Relaxed surfaces of LiInZrHfS6 (C2/c)

Miller indices refer to the conventional cell with roughly a = 10.5 Å, b = 10.5 Å, c = 16.8 Å, beta = 108.2°. A slab's termination, or an adsorbate's site, needn't be the most stable one. Unless it was free, the lattice is the bulk crystal's, which may come from another functional.

A (001) slab (4 Hf, 4 In, 4 Li, 24 S and 4 Zr atoms), relaxed in r2SCAN+rVV10:
40
Lattice="7.4375 0 0 -0.0003 7.4375 0 0 0 28.4776" pbc="T T F"
S 0.209 3.741 7.379
S 3.523 3.741 7.37
S 0.171 7.422 7.507
S 3.566 7.422 7.518
Zr 1.867 1.924 7.845
Hf 1.867 5.531 7.855
Li 5.581 3.724 8.671
In 3.799 7.433 10.143
In 7.36 7.434 10.132
S 1.861 1.773 10.284
S 5.58 1.845 10.34
S 5.58 5.591 10.331
S 1.861 5.657 10.276
Li 1.849 3.716 11.682
S 3.817 0.019 12.933
S 7.339 0.019 12.921
Hf 5.579 1.78 12.922
Zr 5.579 5.695 12.939
S 3.847 3.702 12.968
S 7.309 3.701 13.001
S 5.575 1.967 15.477
Zr 3.581 3.697 15.539
S 5.574 5.429 15.509
S 1.82 5.459 15.545
S 1.82 1.937 15.556
Hf 0.059 3.697 15.556
Li 5.56 7.427 16.796
S 3.685 3.696 18.147
S 7.431 3.696 18.137
S 0.065 7.415 18.194
S 3.618 7.415 18.202
In 1.842 1.916 18.346
In 1.843 5.477 18.335
Li 5.552 3.695 19.806
Hf 3.745 7.409 20.623
Zr 7.352 7.409 20.632
S 1.854 1.668 20.971
S 1.854 5.71 20.96
S 5.535 1.63 21.099
S 5.535 5.753 21.108

A (021) slab (12 Hf, 12 In, 12 Li, 72 S and 12 Zr atoms), relaxed in r2SCAN+rVV10 with the first 48 atoms held:
120
Lattice="10.518 0 0 -0.0587 16.8234 0 0 0 29.9116" pbc="T T F"
S 2.53 3.335 11.739
S 2.671 11.728 11.706
S 10.445 5.854 12.42
S 5.242 14.252 12.415
In 7.859 5.946 12.496
In 7.83 14.357 12.496
S 5.273 6.037 12.571
S 10.417 14.462 12.576
S 2.529 0.163 13.285
S 2.67 8.556 13.252
S 7.961 0.101 13.394
Hf 10.462 0.072 13.384
Zr 5.301 8.484 13.409
S 7.804 8.5 13.418
S 0.071 2.54 14.067
S 5.131 10.985 14.052
S 5.157 2.524 14.192
Hf 2.656 2.553 14.201
Li 1.279 6.795 14.167
S -0.004 10.932 14.218
Zr 2.5 10.95 14.221
Li 3.879 15.211 14.153
S 2.642 4.992 14.996
In 5.23 5.124 14.993
S 7.817 5.255 14.991
S 2.527 13.417 15
In 10.459 13.535 14.993
S 7.873 13.653 14.987
Li 9.18 3.452 15.82
S 5.302 7.723 15.795
Hf 7.803 7.694 15.786
Li 6.521 11.859 15.834
Zr 7.901 16.12 15.766
S 10.405 16.138 15.769
S 10.388 7.707 15.92
S 5.27 16.085 15.935
S 2.655 1.747 16.569
Zr 5.159 1.763 16.577
S 2.498 10.146 16.593
Hf -0.003 10.175 16.603
S 7.789 1.691 16.734
S 7.93 10.084 16.702
S 5.186 4.21 17.416
S -0.017 12.608 17.411
In 2.6 4.301 17.491
In 2.571 12.713 17.491
S 0.014 4.393 17.566
S 5.158 12.818 17.571
In 2.616 7.705 7.244
In 2.583 16.112 7.225
S 10.385 7.814 7.541
S 5.324 16.259 7.56
S 7.783 1.949 8.198
S 7.927 10.325 8.177
S 2.836 1.808 8.473
S 2.42 10.214 8.49
Hf 5.332 1.631 8.694
Zr 10.419 10.036 8.666
S 5.385 4.172 8.929
S 10.321 12.601 8.887
S 10.302 4.172 9.203
S 5.355 12.58 9.228
Li 6.834 8.609 9.345
Li 8.866 0.22 9.35
Zr 7.945 12.416 9.449
Hf 7.745 4.022 9.474
In -0.013 6.751 9.871
In 5.198 15.145 9.868
S 7.903 6.575 9.976
S 2.576 6.89 9.98
S 7.792 15.002 9.99
S 2.594 15.28 9.955
Zr 2.645 0.807 10.701
Li 3.99 5.05 10.673
Hf 2.576 9.238 10.719
Li 1.181 13.441 10.669
S 5.156 9.343 10.941
S 0.035 0.902 10.956
S 5.187 0.885 10.966
S 0.052 9.295 10.965
Zr 0.013 3.462 11.557
Hf 5.177 11.865 11.578
S 7.933 3.335 11.771
S 7.746 11.741 11.775
S 2.478 6.888 18.296
S 7.852 6.944 18.322
S 2.696 15.308 18.301
Zr 10.342 6.843 18.382
Hf 5.317 15.264 18.365
S 7.794 15.366 18.358
S 5.307 0.899 19.095
S 10.413 0.906 19.083
S 5.266 9.314 19.079
S 10.411 9.343 19.078
Hf 7.857 1.081 19.214
Zr 7.831 9.519 19.235
Li 6.569 4.98 19.258
Li 2.555 9.422 19.346
Li 9.118 13.409 19.256
Li 2.638 1.01 19.352
In 10.373 3.511 19.888
In 5.299 11.943 19.896
S 2.378 3.511 20.086
S 2.784 11.903 20.078
S 7.954 3.259 20.296
S 7.722 11.696 20.331
Hf 2.525 6.082 20.541
Zr 2.645 14.509 20.574
S 0.044 6.049 20.791
S 5.152 14.464 20.771
S 4.944 5.638 20.948
S 0.207 14.031 20.986
Hf 5.17 8.033 21.161
Zr 10.446 16.447 21.195
S 7.724 8.187 21.498
S 7.88 16.644 21.507
S 2.812 8.27 21.653
S 2.321 16.71 21.669
S 9.191 0.848 22.845
S 6.455 9.195 22.845

A (10-1) slab (12 Hf, 12 In, 12 Li, 72 S and 12 Zr atoms), relaxed in r2SCAN+rVV10 with the first 48 atoms held:
120
Lattice="10.5184 0 0 0 16.8418 0 0 0 29.8938" pbc="T T F"
S 7.961 3.295 11.719
S 7.817 11.716 11.719
S 0.043 5.839 12.414
S 5.216 14.26 12.414
In 2.63 5.93 12.49
In 2.63 14.351 12.49
S 5.216 6.021 12.566
S 0.043 14.442 12.566
S 7.961 0.144 13.261
S 7.817 8.565 13.261
Zr 0.075 0.046 13.409
S 2.579 0.067 13.418
S 2.681 8.488 13.418
Zr 5.185 8.466 13.409
S 10.421 2.544 14.061
S 5.356 10.965 14.061
S 5.336 2.507 14.18
Hf 7.838 2.531 14.189
Li 9.196 6.778 14.151
S 10.441 10.927 14.18
Hf 7.939 10.951 14.189
Li 6.581 15.199 14.151
S 7.845 4.968 14.985
In 5.259 5.1 14.985
S 2.673 5.231 14.984
S 7.932 13.389 14.985
In 0 13.521 14.985
S 2.586 13.652 14.984
Li 1.322 3.421 15.819
Hf 2.68 7.669 15.781
S 5.182 7.693 15.79
Li 3.937 11.842 15.819
S 0.077 16.114 15.79
Hf 2.579 16.09 15.781
S 0.097 7.655 15.909
S 5.162 16.076 15.909
Zr 5.334 1.733 16.561
S 7.838 1.712 16.552
S 7.94 10.133 16.552
Zr 10.444 10.154 16.561
S 2.702 1.635 16.709
S 2.557 10.055 16.709
S 5.302 4.179 17.404
S 10.475 12.6 17.404
In 7.889 4.27 17.48
In 7.889 12.691 17.48
S 10.475 4.36 17.556
S 5.302 12.781 17.556
In 7.876 7.706 7.24
In 7.902 16.127 7.24
S 0.108 7.827 7.545
S 5.151 16.248 7.545
S 2.707 1.937 8.193
S 2.552 10.358 8.193
S 7.716 1.794 8.502
S 8.062 10.215 8.502
Zr 5.196 1.619 8.68
Zr 0.063 10.04 8.68
S 5.102 4.19 8.91
S 0.157 12.611 8.91
S 0.19 4.172 9.194
S 5.069 12.593 9.194
Li 1.628 0.194 9.337
Li 3.632 8.615 9.337
Hf 2.748 4.01 9.457
Hf 2.512 12.431 9.457
In 10.509 6.746 9.87
In 5.268 15.167 9.87
S 2.587 6.569 9.976
S 7.919 6.875 9.978
S 2.672 14.99 9.976
S 7.859 15.296 9.978
Hf 7.872 0.795 10.72
Li 6.501 5.032 10.666
Hf 7.905 9.216 10.72
Li 9.277 13.452 10.666
S 10.451 0.887 10.935
S 5.327 9.308 10.935
S 5.348 0.864 10.973
S 10.429 9.285 10.973
Zr 10.485 3.443 11.543
Zr 5.293 11.864 11.543
S 2.561 3.319 11.756
S 2.698 11.74 11.756
S 2.633 6.932 18.326
S 8.003 6.862 18.295
S 7.775 15.282 18.295
S 2.627 15.353 18.326
Zr 0.135 6.816 18.376
Zr 5.124 15.237 18.376
S 0.073 0.876 19.073
S 5.181 0.885 19.083
S 0.078 9.306 19.083
S 5.186 9.297 19.073
Hf 2.629 1.053 19.2
Li 3.923 4.953 19.246
Hf 2.63 9.473 19.2
Li 1.336 13.374 19.246
Li 7.843 0.966 19.358
Li 7.934 9.387 19.358
In 0.11 3.48 19.876
In 5.149 11.901 19.876
S 8.105 3.473 20.069
S 7.673 11.893 20.069
S 2.535 3.228 20.275
S 2.725 11.649 20.275
Hf 7.953 6.046 20.538
Hf 7.825 14.467 20.538
S 10.437 6.002 20.783
S 5.34 14.423 20.783
S 5.543 5.585 20.956
S 10.234 14.006 20.956
Zr 5.284 8.004 21.177
Zr 10.493 16.425 21.177
S 2.708 8.192 21.476
S 2.551 16.613 21.476
S 7.681 8.225 21.654
S 8.097 16.646 21.654
S 1.305 0.792 22.825
S 3.954 9.213 22.825

A (010) slab (8 Hf, 8 In, 8 Li, 48 S and 8 Zr atoms), relaxed in r2SCAN+rVV10 with the first 40 atoms held:
80
Lattice="10.518 0 0 5.2003 15.9802 0 0 0 24.283" pbc="T T F"
Li 6.538 9.319 10.144
Li 11.78 14.651 10.144
S 7.788 2.744 11.379
S 5.33 5.246 11.379
S 13.076 8.115 11.408
S 10.561 10.71 11.401
Hf 13.062 10.679 11.401
Hf 5.256 13.291 11.401
S 7.757 13.26 11.401
S 5.242 15.856 11.408
In 2.629 0 11.452
S 5.217 0.125 11.495
S 2.702 2.72 11.503
Hf 5.203 2.689 11.502
Hf 7.915 5.301 11.502
S 10.416 5.27 11.503
S 7.901 7.866 11.495
In 10.489 7.99 11.452
S 5.129 10.734 11.524
S 13.189 13.236 11.524
Li 9.197 1.329 12.759
Li 3.921 6.661 12.759
S 2.673 0.11 14.038
Zr 2.7 2.697 14.007
S 5.204 2.715 14.004
S 7.914 5.275 14.004
Zr 10.418 5.293 14.007
S 10.445 7.88 14.038
S 13.188 10.707 13.984
S 5.131 13.264 13.984
In 5.259 0 14.081
In 7.859 7.99 14.081
S 5.273 8.1 14.124
S 13.045 15.87 14.124
S 10.588 2.717 14.178
S 2.53 5.274 14.178
Zr 5.301 10.687 14.156
S 7.804 10.705 14.158
S 10.514 13.265 14.158
Zr 13.018 13.284 14.156
S 7.975 0.164 8.487
S 10.375 2.748 8.539
S 2.743 5.242 8.539
S 5.143 7.826 8.487
S 7.986 10.756 8.6
S 10.332 13.215 8.6
S 10.653 8.022 8.765
S 7.665 15.948 8.765
In 10.435 0.054 8.923
Zr 7.969 2.596 8.939
Li 2.414 2.738 8.921
S 5.336 2.768 8.874
S 7.782 5.222 8.874
Li 10.704 5.252 8.921
Zr 5.15 5.394 8.939
In 2.683 7.936 8.923
S 12.999 10.648 8.874
S 5.319 13.322 8.874
Zr 10.46 10.766 9.009
Zr 7.859 13.204 9.009
Li 11.878 9.304 15.776
Li 6.44 14.667 15.776
Hf 7.841 10.783 16.541
Hf 10.478 13.187 16.541
In 7.862 0.471 16.602
Hf 10.407 2.649 16.6
S 2.499 2.753 16.596
S 10.619 5.237 16.596
Hf 2.711 5.341 16.6
In 5.256 7.519 16.602
S 5.357 10.802 16.581
S 12.961 13.168 16.581
S 7.687 8.162 16.773
S 10.631 15.808 16.773
S 8.052 2.92 16.912
S 5.066 5.07 16.912
S 10.289 10.742 16.987
S 8.03 13.228 16.987
S 10.319 0.224 17.072
S 2.799 7.766 17.072
